Relaxed point defects in Ti4Ni3Pd9 (P-6m2)

Each is one defect in a periodic cell, named by the atoms that it adds and removes. Nearby atoms may have rearranged, and its site needn't be the most stable one. Unless it was free, the lattice is the bulk crystal's, which may come from another functional.

One Ni vacancy (Ni8Pd27Ti12), relaxed in r2SCAN:
47
Lattice="8.1431 4.7014 0 -8.1431 4.7014 0 27.1437 0 8.7756" pbc="T T T"
Ti -0.009 3.14 0
Ni 2.672 3.214 0.001
Ti 5.403 3.178 0.001
Ni -1.303 5.459 0.002
Ni 1.385 5.506 0
Ni 4.062 5.471 -0.001
Ni 6.782 5.45 0
Ni 0.008 7.851 0.001
Ti 13.58 4.697 2.03
Pd 4.074 2.321 2.059
Pd 6.783 2.334 2.091
Pd 9.487 2.354 2.124
Pd 0.014 4.707 2.12
Ti 2.718 4.705 2.06
Pd 5.422 4.712 2.125
Ti 8.139 4.698 2.061
Pd 10.879 4.713 2.058
Pd 6.787 7.038 2.119
Pd 9.526 7.035 2.117
Pd 4.086 7.065 2.082
Pd 10.863 1.572 4.377
Ti 13.565 1.57 4.393
Pd 16.277 1.569 4.41
Pd 9.498 3.929 4.396
Pd 12.208 3.924 4.365
Pd 14.919 3.914 4.38
Pd 17.642 3.911 4.398
Pd 20.358 3.918 4.388
Ti 10.852 6.273 4.382
Pd 13.571 6.272 4.376
Ti 16.279 6.273 4.388
Pd 14.925 8.618 4.399
Pd 17.64 2.332 6.693
Pd 20.345 2.351 6.651
Pd 23.085 2.362 6.685
Ti 13.573 4.707 6.714
Pd 16.276 4.711 6.652
Ti 18.999 4.697 6.715
Pd 21.742 4.715 6.716
Ti 24.437 4.697 6.745
Pd 27.157 4.707 6.656
Pd 17.645 7.037 6.656
Pd 20.386 7.038 6.659
Pd 23.073 7.027 6.717
Ni 28.411 0.78 8.774
Ni 24.479 3.101 8.774
Ti 29.808 7.836 8.774
